Relaxed structures from a DFT study of SiH4 adsorbed on GaAs(110), with one OH on each top Ga and one H on each top As

They can include metastable forms and reference structures, such as a clean host or a free molecule. Learned potentials proposed many of the starting structures, and made any amorphous part.

A slab (As30Ga30H28O12Si), relaxed in r2SCAN+rVV10 with the first 42 atoms held:
101
Lattice="11.9803 0 0 0 11.2952 0 0 0 29" pbc="T T F"
H 0.693 4.458 5.005
H 4.683 4.457 5.003
H 8.671 4.458 5
H 0.688 10.106 5.002
H 4.677 10.106 5
H 8.676 10.107 5.001
O 3.862 4.509 5.504
O 7.853 4.507 5.505
O 11.853 4.505 5.507
O 3.858 10.156 5.505
O 7.857 10.155 5.505
O 11.848 10.156 5.504
H 2.028 2.266 5.864
H 6.022 2.264 5.863
H 10.014 2.266 5.864
H 2.027 7.912 5.863
H 6.022 7.912 5.863
H 10.016 7.911 5.863
Ga 0.007 5.607 6.942
Ga 4 5.609 6.94
Ga 7.993 5.608 6.941
Ga 0.006 11.257 6.94
Ga 3.999 11.257 6.94
Ga 7.994 11.256 6.94
As 2.003 1.36 7.065
As 5.997 1.359 7.064
As 9.991 1.36 7.066
As 2.004 7.007 7.065
As 5.997 7.007 7.065
As 9.991 7.006 7.065
Ga 1.995 2.848 9.015
Ga 5.989 2.847 9.014
Ga 9.982 2.848 9.015
As 0 4.254 8.992
As 3.993 4.253 8.988
As 7.986 4.253 8.988
Ga 1.995 8.495 9.015
Ga 5.989 8.495 9.014
Ga 9.983 8.493 9.014
As -0.001 9.901 8.988
As 3.993 9.901 8.988
As 7.987 9.9 8.988
Ga 3.994 0 10.994
Ga 7.986 -0.001 10.995
Ga 11.977 0.005 10.989
As 1.997 1.413 10.994
As 5.99 1.417 10.988
As 9.981 1.417 10.996
Ga 0.002 5.641 11.003
Ga 3.986 5.653 10.99
Ga 7.99 5.657 10.986
As 1.993 7.067 10.995
As 5.988 7.064 10.995
As 9.988 7.063 10.992
Ga 5.99 2.884 12.938
Ga 2 2.822 12.988
Ga 9.98 2.838 12.983
As 0.005 4.237 13.009
As 3.98 4.258 12.992
As 7.997 4.264 12.987
Ga 1.997 8.499 12.974
Ga 5.985 8.489 12.981
Ga 9.979 8.491 12.972
As 3.995 9.905 13.004
As 7.983 9.898 13.004
As 11.976 9.896 12.986
As 2.01 1.325 14.947
As 9.988 1.341 14.935
As 5.998 1.423 14.88
As 2.002 7.018 14.923
As 5.992 6.991 14.928
As 9.994 7.001 14.92
Ga 0.015 5.606 15.048
Ga 3.985 5.604 15.047
Ga 7.996 5.603 15.043
Ga 0.004 11.221 15.039
Ga 7.953 11.283 15.035
Ga 4.048 11.269 15.051
H 2.015 2.256 16.129
H 6.035 2.312 16.092
H 10.012 2.252 16.133
H 2.007 7.925 16.124
H 6.011 7.893 16.132
H 10.03 7.909 16.121
O 11.856 10.02 16.395
O 3.795 4.493 16.47
O 7.883 4.491 16.473
O 11.877 4.511 16.489
O 4.171 10.183 16.502
O 7.622 10.227 16.48
H 5.094 10.113 16.78
H 4.598 4.412 16.994
H 0.724 4.472 16.981
H 8.706 4.452 16.971
H 8.413 9.996 16.977
H 0.433 10.247 17.147
H 3.965 1.381 18.007
H 1.998 11.258 18.102
Si 3.176 0.458 18.856
H 3.998 10.63 19.351
H 2.664 1.229 20.02

A slab (As30Ga30H28O12Si), relaxed in r2SCAN+rVV10 with the first 42 atoms held:
101
Lattice="11.9803 0 0 0 11.2952 0 0 0 29" pbc="T T F"
H 0.693 4.458 5.005
H 4.683 4.457 5.003
H 8.671 4.458 5
H 0.688 10.106 5.002
H 4.677 10.106 5
H 8.676 10.107 5.001
O 3.862 4.509 5.504
O 7.853 4.507 5.505
O 11.853 4.505 5.507
O 3.858 10.156 5.505
O 7.857 10.155 5.505
O 11.848 10.156 5.504
H 2.028 2.266 5.864
H 6.022 2.264 5.863
H 10.014 2.266 5.864
H 2.027 7.912 5.863
H 6.022 7.912 5.863
H 10.016 7.911 5.863
Ga 0.007 5.607 6.942
Ga 4 5.609 6.94
Ga 7.993 5.608 6.941
Ga 0.006 11.257 6.94
Ga 3.999 11.257 6.94
Ga 7.994 11.256 6.94
As 2.003 1.36 7.065
As 5.997 1.359 7.064
As 9.991 1.36 7.066
As 2.004 7.007 7.065
As 5.997 7.007 7.065
As 9.991 7.006 7.065
Ga 1.995 2.848 9.015
Ga 5.989 2.847 9.014
Ga 9.982 2.848 9.015
As 0 4.254 8.992
As 3.993 4.253 8.988
As 7.986 4.253 8.988
Ga 1.995 8.495 9.015
Ga 5.989 8.495 9.014
Ga 9.983 8.493 9.014
As -0.001 9.901 8.988
As 3.993 9.901 8.988
As 7.987 9.9 8.988
Ga 3.994 0 10.995
Ga 7.986 -0.001 10.995
Ga 11.978 0.005 10.989
As 1.997 1.413 10.994
As 5.99 1.417 10.988
As 9.981 1.417 10.996
Ga 0.002 5.642 11.003
Ga 3.986 5.653 10.99
Ga 7.99 5.657 10.986
As 1.993 7.067 10.995
As 5.988 7.064 10.995
As 9.988 7.063 10.992
Ga 5.991 2.883 12.939
Ga 2.001 2.822 12.988
Ga 9.98 2.838 12.983
As 0.005 4.237 13.008
As 3.98 4.258 12.992
As 7.997 4.264 12.987
Ga 1.997 8.498 12.974
Ga 5.985 8.489 12.98
Ga 9.98 8.492 12.972
As 3.995 9.905 13.005
As 7.983 9.899 13.003
As 11.977 9.896 12.986
As 2.01 1.326 14.946
As 9.989 1.341 14.935
As 5.999 1.422 14.881
As 2.002 7.017 14.924
As 5.993 6.991 14.928
As 9.994 7.003 14.919
Ga 0.014 5.606 15.047
Ga 3.987 5.604 15.047
Ga 7.996 5.603 15.044
Ga 0.005 11.221 15.039
Ga 7.954 11.282 15.035
Ga 4.047 11.27 15.051
H 2.015 2.257 16.128
H 6.034 2.312 16.093
H 10.013 2.251 16.133
H 2.007 7.924 16.124
H 6.012 7.894 16.132
H 10.03 7.91 16.12
O 11.86 10.021 16.396
O 3.801 4.491 16.469
O 7.885 4.493 16.474
O 11.871 4.51 16.488
O 4.165 10.184 16.503
O 7.627 10.226 16.481
H 5.088 10.111 16.782
H 4.603 4.416 16.995
H 0.715 4.471 16.983
H 8.71 4.453 16.969
H 8.418 9.998 16.979
H 0.439 10.248 17.146
H 3.97 1.384 18.007
H 1.996 11.27 18.103
Si 3.175 0.466 18.857
H 3.992 10.635 19.354
H 2.667 1.241 20.02

A slab (As30Ga30H28O12Si), relaxed in r2SCAN+rVV10 with the first 42 atoms held:
101
Lattice="11.9803 0 0 0 11.2952 0 0 0 29" pbc="T T F"
H 0.693 4.458 5.005
H 4.683 4.457 5.003
H 8.671 4.458 5
H 0.688 10.106 5.002
H 4.677 10.106 5
H 8.676 10.107 5.001
O 3.862 4.509 5.504
O 7.853 4.507 5.505
O 11.853 4.505 5.507
O 3.858 10.156 5.505
O 7.857 10.155 5.505
O 11.848 10.156 5.504
H 2.028 2.266 5.864
H 6.022 2.264 5.863
H 10.014 2.266 5.864
H 2.027 7.912 5.863
H 6.022 7.912 5.863
H 10.016 7.911 5.863
Ga 0.007 5.607 6.942
Ga 4 5.609 6.94
Ga 7.993 5.608 6.941
Ga 0.006 11.257 6.94
Ga 3.999 11.257 6.94
Ga 7.994 11.256 6.94
As 2.003 1.36 7.065
As 5.997 1.359 7.064
As 9.991 1.36 7.066
As 2.004 7.007 7.065
As 5.997 7.007 7.065
As 9.991 7.006 7.065
Ga 1.995 2.848 9.015
Ga 5.989 2.847 9.014
Ga 9.982 2.848 9.015
As 0 4.254 8.992
As 3.993 4.253 8.988
As 7.986 4.253 8.988
Ga 1.995 8.495 9.015
Ga 5.989 8.495 9.014
Ga 9.983 8.493 9.014
As -0.001 9.901 8.988
As 3.993 9.901 8.988
As 7.987 9.9 8.988
Ga 0.006 0.009 10.987
Ga 7.98 0.005 10.99
As 2.003 1.417 10.993
As 5.986 1.417 10.989
As 9.983 1.415 10.995
Ga 7.989 5.647 10.995
Ga 11.979 5.649 10.998
Ga 3.993 5.655 10.987
As 1.994 7.064 10.995
As 5.993 7.063 10.997
As 9.984 7.067 10.99
Ga 3.996 11.286 11.001
Ga 9.986 8.537 12.938
Ga 9.983 2.837 12.982
Ga 1.997 2.853 12.968
Ga 5.988 2.852 12.963
As 3.993 4.255 12.984
As 7.992 4.252 13.001
As 11.977 4.253 13.006
Ga 1.993 8.48 12.986
Ga 5.997 8.468 12.996
As 0.014 9.914 12.99
As 3.998 9.879 13.007
As 7.974 9.909 12.995
As 9.993 1.345 14.934
As 2.01 1.365 14.914
As 5.993 1.368 14.905
As 2.005 6.984 14.94
As 9.995 7.078 14.878
Ga 4.004 5.575 15.047
Ga 8.058 5.614 15.048
Ga 11.945 5.638 15.039
As 6.016 6.963 14.957
Ga 0.02 11.254 15.047
Ga 4.004 11.257 15.039
Ga 7.985 11.257 15.048
H 2.052 2.268 16.118
H 5.976 2.28 16.1
H 10.008 2.259 16.128
H 2.03 7.896 16.136
H 10.01 7.969 16.089
H 6.026 7.879 16.151
O 3.858 4.397 16.419
O 7.808 10.108 16.443
O 8.226 4.531 16.497
O 11.603 4.583 16.484
O 11.931 10.148 16.482
O 3.876 10.177 16.491
H 9.147 4.531 16.792
H 0.404 4.381 17.007
H 0.788 10.121 16.957
H 4.711 10.108 16.966
H 4.543 4.492 17.088
H 8.498 10.213 17.105
H 7.962 1.944 17.866
H 6.131 3.481 18.305
Si 7.36 2.864 18.86
H 8.328 3.898 19.281
H 6.967 2.063 20.049

A slab (As30Ga30H28O12Si), relaxed in r2SCAN+rVV10 with the first 42 atoms held:
101
Lattice="11.9803 0 0 0 11.2952 0 0 0 29" pbc="T T F"
H 0.693 4.458 5.005
H 4.683 4.457 5.003
H 8.671 4.458 5
H 0.688 10.106 5.002
H 4.677 10.106 5
H 8.676 10.107 5.001
O 3.862 4.509 5.504
O 7.853 4.507 5.505
O 11.853 4.505 5.507
O 3.858 10.156 5.505
O 7.857 10.155 5.505
O 11.848 10.156 5.504
H 2.028 2.266 5.864
H 6.022 2.264 5.863
H 10.014 2.266 5.864
H 2.027 7.912 5.863
H 6.022 7.912 5.863
H 10.016 7.911 5.863
Ga 0.007 5.607 6.942
Ga 4 5.609 6.94
Ga 7.993 5.608 6.941
Ga 0.006 11.257 6.94
Ga 3.999 11.257 6.94
Ga 7.994 11.256 6.94
As 2.003 1.36 7.065
As 5.997 1.359 7.064
As 9.991 1.36 7.066
As 2.004 7.007 7.065
As 5.997 7.007 7.065
As 9.991 7.006 7.065
Ga 1.995 2.848 9.015
Ga 5.989 2.847 9.014
Ga 9.982 2.848 9.015
As 0 4.254 8.992
As 3.993 4.253 8.988
As 7.986 4.253 8.988
Ga 1.995 8.495 9.015
Ga 5.989 8.495 9.014
Ga 9.983 8.493 9.014
As -0.001 9.901 8.988
As 3.993 9.901 8.988
As 7.987 9.9 8.988
Ga 0.005 0.01 10.986
Ga 7.978 0.004 10.991
As 2.003 1.417 10.993
As 5.985 1.417 10.989
As 9.982 1.414 10.995
Ga 7.987 5.647 10.995
Ga 11.978 5.649 10.998
Ga 3.991 5.654 10.988
As 1.993 7.064 10.995
As 5.992 7.062 10.998
As 9.982 7.066 10.989
Ga 3.995 11.285 11.002
Ga 9.984 8.538 12.937
Ga 1.995 2.849 12.97
Ga 9.979 2.837 12.981
Ga 5.987 2.852 12.962
As 3.99 4.254 12.986
As 7.989 4.252 13.001
As 11.975 4.251 13.005
Ga 1.991 8.482 12.983
Ga 5.996 8.465 12.999
As 0.012 9.915 12.989
As 3.997 9.878 13.008
As 7.971 9.909 12.997
As 9.989 1.346 14.934
As 2.007 1.362 14.916
As 5.989 1.367 14.905
As 2.002 6.986 14.936
As 9.995 7.078 14.875
Ga 3.998 5.575 15.048
Ga 8.059 5.613 15.049
Ga 11.945 5.637 15.036
As 6.014 6.958 14.961
Ga 0.013 11.253 15.048
Ga 4.001 11.255 15.04
Ga 7.982 11.258 15.05
H 2.049 2.267 16.119
H 5.973 2.279 16.1
H 10.006 2.258 16.13
H 2.026 7.897 16.134
H 10.017 7.967 16.088
H 6.025 7.877 16.153
O 3.829 4.403 16.424
O 8.239 4.529 16.494
O 11.605 4.582 16.481
O 7.801 10.116 16.45
O 11.912 10.144 16.48
O 3.876 10.173 16.491
H 9.163 4.531 16.782
H 0.405 4.384 17.007
H 0.765 10.114 16.961
H 4.713 10.106 16.963
H 4.534 4.464 17.076
H 8.527 10.179 17.079
H 7.941 1.977 17.88
H 6.118 3.538 18.266
Si 7.326 2.909 18.853
H 8.295 3.935 19.293
H 6.894 2.12 20.036
